Relaxed surfaces of TeLiLaBa3O8 (Cmcm)

Miller indices refer to the conventional cell with roughly a = 5.7 Å, b = 13.3 Å, c = 11.4 Å. A slab's termination, or an adsorbate's site, needn't be the most stable one. Unless it was free, the lattice is the bulk crystal's, which may come from another functional.

A (110) slab (12 Ba, 4 La, 4 Li, 32 O and 4 Te atoms), relaxed in r2SCAN+rVV10 with the first 26 atoms held:
56
Lattice="7.3638 0 0 0 11.2078 0 0 0 25.9957" pbc="T T F"
La 6.915 2.802 11.101
O 7.046 0.108 11.156
O 7.046 5.496 11.156
Ba 7.122 8.406 11.187
O 4.677 1.352 11.629
O 4.677 4.251 11.629
O 4.719 6.956 11.646
O 4.719 9.855 11.646
O 1.572 2.802 11.937
O 2.082 8.406 12.149
Ba 2.314 0.037 12.245
Ba 2.314 5.567 12.245
Li 3.881 8.406 12.893
Li 4.388 2.802 13.103
O 6.188 2.802 13.847
Ba 5.955 5.641 13.751
Ba 5.955 11.171 13.751
O 6.698 8.406 14.058
O 3.551 1.352 14.349
O 3.551 4.251 14.349
O 3.593 6.956 14.367
O 3.593 9.855 14.367
Ba 1.148 2.802 14.809
O 1.223 5.712 14.84
O 1.223 11.1 14.84
La 1.355 8.406 14.894
Li 6.489 2.802 8.322
Ba 0.735 5.839 8.631
Ba 0.735 10.973 8.631
O 0.843 2.802 8.926
O 1.488 8.406 8.999
O 5.671 1.361 9.105
O 5.671 4.243 9.105
O 5.741 6.968 9.179
O 5.741 9.843 9.179
Ba 3.212 2.802 9.738
O 3.299 5.721 9.706
O 3.299 11.091 9.706
La 3.518 8.406 9.909
Te 5.171 0.008 10.34
Te 5.171 5.596 10.34
Te 3.099 5.612 15.655
Te 3.099 11.2 15.655
La 4.751 2.802 16.087
O 4.971 0.117 16.289
O 4.971 5.487 16.289
Ba 5.058 8.406 16.258
O 2.529 1.364 16.817
O 2.529 4.24 16.817
O 2.599 6.964 16.891
O 2.599 9.847 16.891
O 6.782 2.802 16.997
O 0.063 8.406 17.069
Ba 0.171 0.235 17.364
Ba 0.171 5.369 17.364
Li 1.781 8.406 17.673

A (011) slab (18 Ba, 6 La, 6 Li, 48 O and 6 Te atoms), relaxed in r2SCAN+rVV10 with the first 28 atoms held:
84
Lattice="5.6305 0 0 0 17.6299 0 0 0 28.4284" pbc="T T F"
Li 2.815 8.935 12.226
Ba 2.815 5.445 12.933
O 2.815 14.293 12.868
O 0 5.34 13.035
Ba 0 14.213 12.99
O 1.343 7.784 13.156
O 4.287 7.784 13.156
La 0 10.147 13.223
O 1.472 16.635 13.185
O 4.158 16.635 13.185
Ba 2.815 1.505 13.366
O 2.815 10.438 13.464
O 0 2.05 13.815
Te 0 6.942 14.214
Te 2.815 15.757 14.214
O 0 11.835 14.614
O 2.815 3.446 14.965
Ba 2.815 12.38 15.063
La 0 3.738 15.205
O 1.472 14.88 15.244
O 4.158 14.88 15.244
O 1.343 6.1 15.273
O 4.287 6.1 15.273
O 0 8.544 15.393
Ba 0 17.301 15.438
Ba 2.815 8.439 15.495
O 2.815 17.221 15.56
Li 2.815 4.949 16.203
Li 0 3.471 8.331
O 1.478 2.514 8.736
O 4.152 2.514 8.736
O 0 8.99 8.685
Ba 2.815 9.221 8.69
O 2.815 0.028 8.802
Ba 0 0.113 8.769
O 1.369 11.43 8.931
O 4.262 11.43 8.931
La 2.815 4.842 9.035
Ba 0 13.746 9.032
O 0 5.045 9.186
O 2.815 14.302 9.688
Te 2.815 1.665 9.796
Te 0 10.513 9.862
O 2.815 6.54 10.246
O 0 15.869 10.52
Ba 0 7.175 10.657
La 2.815 16.068 10.849
O 1.459 0.934 10.939
O 4.171 0.934 10.939
O 2.815 3.357 10.952
O 1.343 9.649 10.963
O 4.288 9.649 10.963
Ba 2.815 12.043 11.144
Ba 0 3.162 11.308
O 0 12.016 11.26
Li 0 17.317 11.923
Li 0 14.197 16.506
Ba 0 10.723 17.121
O 0 1.868 17.168
Ba 2.815 1.842 17.285
O 1.343 4.236 17.465
O 4.288 4.236 17.465
O 2.815 10.528 17.477
O 1.459 12.951 17.49
O 4.171 12.951 17.49
La 2.815 15.447 17.58
Ba 0 6.71 17.771
O 0 15.646 17.908
O 2.815 7.344 18.182
Te 0 3.371 18.566
Te 2.815 12.22 18.633
O 2.815 17.213 18.74
O 0 8.84 19.242
Ba 0 0.138 19.397
La 2.815 9.043 19.394
O 1.369 2.455 19.498
O 4.262 2.455 19.498
O 2.815 13.856 19.626
Ba 2.815 4.664 19.739
O 0 4.894 19.743
O 1.478 11.37 19.692
O 4.152 11.37 19.692
Ba 0 13.772 19.659
Li 0 10.413 20.098

A (111) slab (18 Ba, 6 La, 6 Li, 48 O and 6 Te atoms), relaxed in r2SCAN+rVV10 with the first 41 atoms held:
84
Lattice="7.3638 0 0 2.1526 12.3565 0 0 0 30.9928" pbc="T T F"
O 3.724 12.059 12.169
O 4.677 1.147 12.5
La 3.508 5.731 12.492
O 7.046 2.474 12.595
O 5.746 7.267 12.624
Ba 8.108 8.72 12.619
Li 6.541 11.568 13.226
Ba 2.314 2.081 13.612
O 3.376 8.197 13.577
O 4.719 3.593 13.655
O 5.704 9.728 13.747
Ba 7.122 5.101 13.848
O 8.34 11.254 13.902
Te 5.211 7.975 14.311
O 2.082 4.696 14.72
Ba 3.301 10.85 14.774
O 4.719 6.222 14.875
O 3.551 0.001 14.967
Ba 5.955 1.513 15.01
O 7.046 7.754 15.045
Li 3.881 4.383 15.396
O 1.223 1.119 16.027
Ba 2.314 7.231 16.003
O 4.677 8.683 15.998
O 3.593 2.447 16.122
La 6.915 10.22 16.13
O 6.698 3.892 16.453
Te 3.059 0.702 16.671
O 8.935 9.868 16.888
La 1.355 3.54 17.211
O 4.677 11.313 17.219
O 4.894 0.284 17.314
O 3.593 5.077 17.343
Ba 5.955 6.529 17.338
Li 4.388 9.377 17.945
O 1.223 6.006 18.296
Ba 2.314 12.246 18.331
O 2.566 1.402 18.374
O 3.551 7.538 18.466
Ba 4.969 2.91 18.567
O 6.188 9.064 18.621
O 8.218 9.359 7.926
Ba 2.959 11.003 8.118
Li 6.488 1.161 8.926
O 5.526 10.411 8.895
O 7.893 11.864 8.986
O 0.901 0.898 9.318
Ba 1.834 7.162 9.379
Te 7.346 10.066 9.446
Ba 3.316 0.558 10.187
O 5.717 2.15 10.239
O 6.95 8.316 10.167
O 1.892 9.914 10.335
Ba 0.784 3.556 10.433
O 3.879 7.01 10.559
Li 5.769 6.704 10.776
O 6.896 10.799 11.219
O 3.337 3.244 11.335
Ba 4.486 9.427 11.284
O 5.779 4.642 11.378
La 9.005 12.284 11.514
O 1.372 5.825 11.59
Te 5.182 2.915 11.904
Te 3.098 5.746 19.078
Ba 8.579 8.711 19.436
O 2.538 3.998 19.562
O 4.96 5.594 19.7
O 3.527 10.222 19.718
O 7.361 2.644 19.833
Ba 5.929 11.667 19.772
Li 1.929 2.171 20.024
O 4.75 1.462 20.736
Ba 7.541 5.302 20.74
O 2.537 6.518 20.706
La 4.71 8.153 20.658
O 8.564 11.261 20.703
O 1.389 0.296 20.839
O 6.765 7.762 21.487
Te 3.08 10.894 21.523
La 6.629 1.317 21.607
O 2.5 9.129 21.932
O 4.91 10.413 22.001
Ba 7.5 9.75 22.834
O 2.294 11.67 23.064

A (001) slab (12 Ba, 4 La, 4 Li, 32 O and 4 Te atoms), relaxed in r2SCAN+rVV10 with the first 24 atoms held:
56
Lattice="7.3638 0 0 3.0586 10.4055 0 0 0 27.0078" pbc="T T F"
La 1.703 0.705 12.054
O 3.724 1.541 12.054
Li 6.541 2.706 12.054
O 8.34 3.451 12.054
Ba 3.301 4.412 12.054
La 6.915 5.908 12.054
O 8.935 6.744 12.054
Li 4.388 7.909 12.054
O 6.188 8.653 12.054
Ba 8.512 9.615 12.054
O 6.829 1.232 13.504
O 5.704 3.953 13.504
O 4.677 6.435 13.504
O 3.551 9.156 13.504
O 1.835 0.759 14.748
O 7.046 5.962 14.748
Ba 4.467 1.848 14.819
Ba 2.314 7.051 14.819
Te 0 0 14.856
Ba 8.108 3.355 14.893
Te 5.211 5.203 14.856
Ba 5.955 8.557 14.893
O 3.376 4.443 14.965
O 8.587 9.646 14.965
O 5.798 3.842 8.07
O 4.675 6.585 8.071
Te 5.193 5.195 9.23
O 8.54 9.605 9.244
Te 10.394 10.395 9.165
O 3.34 4.437 9.341
Ba 4.342 1.909 9.421
Ba 8.086 3.44 9.359
Ba 2.292 6.934 9.422
Ba 6.026 8.487 9.351
O 1.882 0.798 9.509
O 7.075 5.966 9.496
O 6.773 1.279 10.431
O 3.568 9.09 10.427
O 5.702 3.979 10.693
O 4.702 6.419 10.692
O 6.853 1.251 16.217
O 5.773 3.999 16.247
O 3.669 9.178 16.172
O 4.795 6.428 16.27
Li 5.992 2.546 17.426
O 2.147 6.425 17.4
O 3.996 2.08 17.481
O 1.272 3.637 17.494
La 3.316 4.375 17.5
Li 3.287 7.939 17.586
O 6.74 9.298 17.616
Ba 7.233 5.866 17.714
Ba 1.603 0.865 17.91
La 8.528 10.252 18.116
O 6.439 1.481 18.927
O 2.829 9.302 18.857

A (110) slab (18 Ba, 6 La, 6 Li, 48 O and 6 Te atoms), relaxed in r2SCAN+rVV10 with the first 36 atoms held:
84
Lattice="7.3638 0 0 0 11.2078 0 0 0 31.1985" pbc="T T F"
O 2.082 8.406 12.149
Ba 2.314 0.037 12.245
Ba 2.314 5.567 12.245
Li 3.881 8.406 12.893
Li 4.388 2.802 13.103
O 6.188 2.802 13.847
Ba 5.955 5.641 13.751
Ba 5.955 11.171 13.751
O 6.698 8.406 14.058
O 3.551 1.352 14.349
O 3.551 4.251 14.349
O 3.593 6.956 14.367
O 3.593 9.855 14.367
Ba 1.148 2.802 14.809
O 1.223 5.712 14.84
O 1.223 11.1 14.84
La 1.355 8.406 14.894
Te 3.059 0 15.599
Te 3.059 5.604 15.599
La 4.762 2.802 16.304
O 4.894 0.108 16.359
O 4.894 5.496 16.359
Ba 4.969 8.406 16.39
O 2.524 1.352 16.832
O 2.524 4.251 16.832
O 2.566 6.956 16.849
O 2.566 9.855 16.849
O 6.783 2.802 17.14
Ba 0.162 0.037 17.447
Ba 0.162 5.567 17.447
O 7.293 8.406 17.351
Li 1.729 8.406 18.096
Li 2.236 2.802 18.306
O 4.035 2.802 19.05
Ba 3.803 5.641 18.954
Ba 3.803 11.171 18.954
Li 6.47 2.802 8.338
Ba 0.706 5.88 8.608
Ba 0.706 10.932 8.608
O 5.608 1.344 9.028
O 0.805 2.802 9.005
O 5.608 4.26 9.028
O 1.439 8.406 9.005
O 5.682 7.002 9.162
O 5.682 9.81 9.162
Ba 3.207 2.802 9.718
O 3.256 5.734 9.701
O 3.256 11.078 9.701
La 3.471 8.406 9.924
Te 5.143 0.01 10.29
Te 5.143 5.594 10.29
O 7.033 0.108 11.043
O 7.033 5.496 11.043
La 6.938 2.802 11.133
Ba 7.031 8.406 11.23
O 4.681 1.36 11.57
O 4.681 4.244 11.57
O 4.704 6.92 11.652
O 4.704 9.892 11.652
O 1.612 2.802 12.024
O 4.505 8.406 19.175
O 1.413 1.316 19.547
O 1.413 4.288 19.547
O 1.436 6.964 19.628
O 1.436 9.848 19.628
Ba 6.45 2.802 19.968
La 6.543 8.406 20.066
O 6.448 5.712 20.156
O 6.448 11.1 20.156
Te 0.974 5.614 20.909
Te 0.974 11.198 20.909
La 2.647 2.802 21.275
O 2.861 0.13 21.497
O 2.861 5.474 21.497
Ba 2.911 8.406 21.481
O 0.435 1.398 22.036
O 0.435 4.206 22.036
O 4.678 2.802 22.194
O 0.509 6.948 22.17
O 5.312 8.406 22.193
O 0.509 9.864 22.17
Ba 5.411 0.276 22.591
Ba 5.411 5.328 22.591
Li 7.011 8.406 22.86
